Relaxed surfaces of BaHfB2O6 (R-3c)

Miller indices refer to the conventional cell with roughly a = 5.2 Å, c = 33.8 Å. A slab's termination, or an adsorbate's site, needn't be the most stable one. Unless it was free, the lattice is the bulk crystal's, which may come from another functional.

A (10-14) slab (12 B, 6 Ba, 6 Hf and 36 O atoms), relaxed in PBEsol:
60
Lattice="5.1351 0 0 0 12.7379 0 0 0 29.8065" pbc="T T F"
O 3.953 3.971 9.706
O 1.182 10.34 9.706
O 1.078 3.031 9.841
B 0.178 4.103 9.793
O 4.057 9.4 9.841
B 4.957 10.472 9.793
O 0.822 5.304 10.061
O 4.313 11.673 10.061
Hf 2.404 4.214 10.964
Hf 2.731 10.583 10.964
Ba 5.049 1.124 11.157
Ba 0.086 7.493 11.157
O 2.892 6.106 11.674
O 2.244 12.475 11.674
O 3.776 3.318 12.346
O 1.359 9.687 12.346
O 1.055 3.647 12.503
O 4.08 10.016 12.503
B 2.45 0.266 12.94
B 2.685 6.635 12.94
B 4.907 3.838 12.963
B 0.228 10.207 12.963
O 3.709 0.308 13.465
O 1.427 6.677 13.465
O 1.383 0.837 13.6
O 3.752 7.206 13.6
O 4.729 4.497 14.165
O 0.406 10.866 14.165
Hf 0 0 14.903
Ba 2.373 3.184 14.903
Hf 0 6.369 14.903
Ba 2.762 9.553 14.903
O 4.729 1.872 15.642
O 0.406 8.241 15.642
O 1.383 5.532 16.207
O 3.752 11.901 16.207
O 3.709 6.061 16.342
O 1.427 12.43 16.342
B 4.907 2.531 16.844
B 0.228 8.9 16.844
B 2.45 6.103 16.867
B 2.685 12.472 16.867
O 1.055 2.722 17.303
O 4.08 9.091 17.303
O 3.776 3.051 17.461
O 1.359 9.42 17.461
O 2.892 0.263 18.132
O 2.244 6.632 18.132
Ba 5.049 5.245 18.65
Ba 0.086 11.614 18.65
Hf 2.404 2.155 18.842
Hf 2.731 8.524 18.842
O 0.822 1.065 19.745
O 4.313 7.434 19.745
B 0.178 2.266 20.014
O 1.078 3.338 19.966
B 4.957 8.635 20.014
O 4.057 9.707 19.966
O 3.953 2.398 20.101
O 1.182 8.767 20.101

A (01-18) slab (16 B, 8 Ba, 8 Hf and 48 O atoms), relaxed in PBEsol:
80
Lattice="5.1351 0 0 0 16.3626 0 0 0 27.0926" pbc="T T F"
O 5.053 3.449 8.209
O 0.082 11.63 8.209
O 4.036 7.161 8.356
O 1.099 15.342 8.356
B 0.022 2.252 8.779
O 1.267 6.797 8.805
B 5.113 10.433 8.779
O 3.868 14.978 8.805
Ba 2.571 4.179 8.919
Ba 2.564 12.36 8.919
B 5.061 6.572 9.055
B 0.074 14.753 9.055
Hf 2.543 0.133 9.17
O 4.035 1.488 9.175
O 1.268 1.724 9.176
Hf 2.592 8.314 9.17
O 1.101 9.67 9.175
O 3.867 9.905 9.176
O 4.719 5.712 10.086
O 0.416 13.894 10.086
O 2.833 8.074 11.111
O 2.303 16.255 11.111
O 1.502 3.971 11.467
O 3.633 12.153 11.467
O 3.828 3.566 11.784
O 1.308 11.747 11.784
Ba 0.014 1.219 11.924
Ba 5.121 9.4 11.924
Hf 5.066 5.213 12.001
B 2.461 7.056 12
Hf 0.069 13.394 12.001
B 2.674 15.238 12
B 2.516 3.327 12.142
B 2.619 11.508 12.142
O 1.13 6.889 12.251
O 4.005 15.071 12.251
O 3.423 6.327 12.632
O 1.712 14.508 12.632
O 2.231 2.366 13.076
O 2.904 10.547 13.076
O 0.337 4.821 14.017
O 4.799 13.002 14.017
O 4.279 0.86 14.461
O 0.856 9.041 14.461
O 1.437 0.297 14.841
O 3.698 8.479 14.841
B 0.051 3.86 14.951
B 5.084 12.041 14.951
B 0.107 0.13 15.092
Hf 2.637 1.973 15.091
B 5.028 8.311 15.092
Hf 2.498 10.155 15.091
Ba 2.553 5.968 15.169
Ba 2.582 14.149 15.169
O 3.875 3.621 15.309
O 1.26 11.802 15.309
O 1.065 3.215 15.626
O 4.07 11.396 15.626
O 0.265 7.294 15.981
O 4.87 15.476 15.981
O 2.983 1.474 17.007
O 2.152 9.656 17.007
O 1.3 5.463 17.917
O 3.668 5.698 17.918
Hf 0.025 7.054 17.923
O 3.835 13.644 17.917
O 1.467 13.88 17.918
Hf 5.11 15.235 17.923
B 2.641 0.615 18.038
B 2.494 8.796 18.038
Ba 5.132 3.007 18.174
Ba 0.003 11.189 18.174
O 1.3 0.389 18.287
B 2.546 4.935 18.313
O 3.835 8.571 18.287
B 2.589 13.116 18.313
O 3.666 0.026 18.737
O 1.469 8.207 18.737
O 2.65 3.738 18.884
O 2.486 11.919 18.884

A (0001) slab (8 B, 4 Ba, 4 Hf and 24 O atoms), relaxed in PBEsol:
40
Lattice="5.1351 0 0 0 8.8943 0 0 0 27.0737" pbc="T T F"
Ba 0.007 0.08 8.605
O 3.918 6.656 9.117
O 2.602 0.139 9.245
O 1.101 6.756 9.381
B 5.082 6.009 9.475
B 2.566 1.489 9.599
O 3.75 2.154 9.635
O 1.352 2.073 9.794
O 5.099 4.739 9.925
Hf 2.632 7.317 10.578
Hf 5.074 3.043 10.928
O 4.318 7.955 11.585
B 0.15 0.012 11.834
O 1.477 8.54 11.771
O 2.479 5.816 11.935
O 4.943 1.305 12.106
B 2.486 4.45 12.128
O 1.312 3.772 12.305
O 3.675 3.784 12.274
Ba 2.552 1.482 13.537
Ba 5.052 5.93 13.537
O 1.312 8.087 14.769
O 3.675 8.075 14.799
B 2.486 7.409 14.946
O 4.943 1.66 14.967
O 2.479 6.043 15.138
B 0.15 2.952 15.239
O 1.477 3.319 15.302
O 4.318 3.904 15.488
Hf 5.074 8.816 16.145
Hf 2.632 4.542 16.496
O 5.099 7.12 17.149
O 1.352 0.892 17.28
O 3.75 0.811 17.438
B 2.566 1.476 17.475
B 5.082 5.85 17.598
O 1.101 5.103 17.693
O 2.602 2.825 17.828
O 3.918 5.203 17.956
Ba 0.007 2.885 18.468

A (0001) slab (16 B, 8 Ba, 8 Hf and 48 O atoms), relaxed in PBEsol:
80
Lattice="5.1351 0 0 0 8.8943 0 0 0 38.3473" pbc="T T F"
Ba 5.112 8.865 8.59
O 3.901 6.551 9.129
O 2.562 0.035 9.181
O 1.076 6.674 9.438
B 5.071 5.899 9.455
B 2.549 1.368 9.591
O 3.745 1.991 9.728
O 1.338 1.962 9.751
O 5.106 4.596 9.793
Hf 2.634 7.277 10.573
Hf 5.112 2.971 10.905
O 4.308 8.049 11.487
O 1.486 8.449 11.841
B 0.186 0.014 11.855
O 2.563 5.792 11.937
B 2.56 4.421 12.078
O 5.059 1.304 12.219
O 1.383 3.744 12.202
O 3.743 3.755 12.228
Ba 2.573 1.499 13.529
Ba 5.129 5.892 13.505
O 3.847 7.819 15.036
O 2.224 6.065 15.114
B 2.53 7.41 15.11
O 1.519 8.344 15.079
O 4.745 1.673 15.193
B 0.005 2.988 15.213
O 1.343 3.31 15.176
O 4.197 3.992 15.2
Hf 5.093 8.892 16.329
Hf 2.564 4.449 16.383
B 2.53 1.468 17.543
O 3.512 0.502 17.561
O 1.207 1.089 17.564
O 2.867 2.802 17.601
O 0.986 4.992 17.598
O 3.799 5.534 17.634
B 5.116 5.93 17.566
O 0.293 7.268 17.557
Ba 5.104 2.966 19.169
Ba 2.537 7.411 19.178
O 1.232 4.842 20.714
O 3.553 5.385 20.749
O 0.299 7.574 20.746
B 5.097 0.015 20.804
O 3.775 0.394 20.784
O 0.944 0.98 20.786
O 2.861 3.109 20.79
B 2.549 4.447 20.781
Hf 2.525 1.484 22.018
Hf 5.131 5.927 21.965
O 1.629 6.384 23.148
B 2.573 7.389 23.134
B 5.098 2.967 23.238
O 4.792 4.311 23.233
O 3.911 7.067 23.172
O 2.177 8.703 23.154
O 4.086 2.033 23.269
O 1.279 2.558 23.312
Ba 2.561 4.485 24.842
Ba 0.006 8.878 24.818
O 2.492 0.178 26.128
O 1.175 6.621 26.12
O 3.951 6.633 26.145
B 5.127 5.955 26.269
O 5.13 4.585 26.41
B 2.753 1.469 26.492
O 4.053 1.928 26.506
O 1.741 2.327 26.86
Hf 2.544 7.406 27.442
Hf 0.066 3.1 27.774
O 2.538 5.781 28.554
O 1.178 8.386 28.619
O 3.905 8.415 28.596
B 5.117 0.114 28.756
O 3.644 3.702 28.909
B 2.504 4.478 28.892
O 5.13 1.447 29.167
O 1.334 3.825 29.218
Ba 2.545 1.512 29.757

A (01-12) slab (12 B, 6 Ba, 6 Hf and 36 O atoms), relaxed in PBEsol:
60
Lattice="5.1351 0 0 0 11.657 0 0 0 29.2278" pbc="T T F"
O 0.013 8.289 8.034
Ba 2.561 8.889 8.316
O 1.511 11.253 8.61
B 5.12 7.263 8.899
O 3.756 0.397 9.146
B 2.4 0.383 9.337
O 3.913 6.691 9.304
O 1.16 6.793 9.504
Hf 0.137 11.299 10.207
O 1.759 1 10.404
Hf 2.574 5.669 10.376
O 3.84 9.744 10.656
O 3.898 4.173 10.754
O 1.432 9.762 10.95
O 1.181 4.31 10.979
B 5.06 4.09 11.473
B 2.717 9.753 11.455
O 4.74 0.507 12.001
O 2.796 6.686 12.056
Ba 2.541 2.299 12.443
Ba 0.062 8.18 12.598
O 4.947 3.715 12.811
O 2.889 9.593 12.819
B 5.057 0.306 13.32
B 2.596 6.236 13.365
O 1.221 0.181 13.752
O 1.323 6.05 13.802
O 3.675 6.094 14.181
O 4.039 0.297 14.262
Hf 0 4.697 14.614
Hf 2.568 10.526 14.614
O 1.46 3.301 15.047
O 1.096 9.098 14.966
O 3.813 3.345 15.426
O 3.914 9.214 15.476
B 2.54 3.159 15.863
B 0.078 9.089 15.908
O 0.188 5.68 16.417
O 2.246 11.459 16.409
Ba 5.073 1.214 16.63
Ba 2.594 7.096 16.785
O 2.339 2.709 17.172
O 0.395 8.888 17.227
B 0.075 5.304 17.755
B 2.418 11.299 17.772
O 3.954 5.085 18.249
O 3.703 11.29 18.278
O 1.237 5.222 18.474
O 1.295 11.308 18.572
O 3.376 8.394 18.824
Hf 2.561 3.726 18.852
Hf 4.998 9.753 19.021
O 3.975 2.602 19.724
O 1.222 2.704 19.923
B 2.735 9.012 19.891
O 1.379 8.998 20.082
B 0.015 2.132 20.329
O 3.625 9.799 20.617
Ba 2.574 0.506 20.911
O 5.122 1.106 21.194
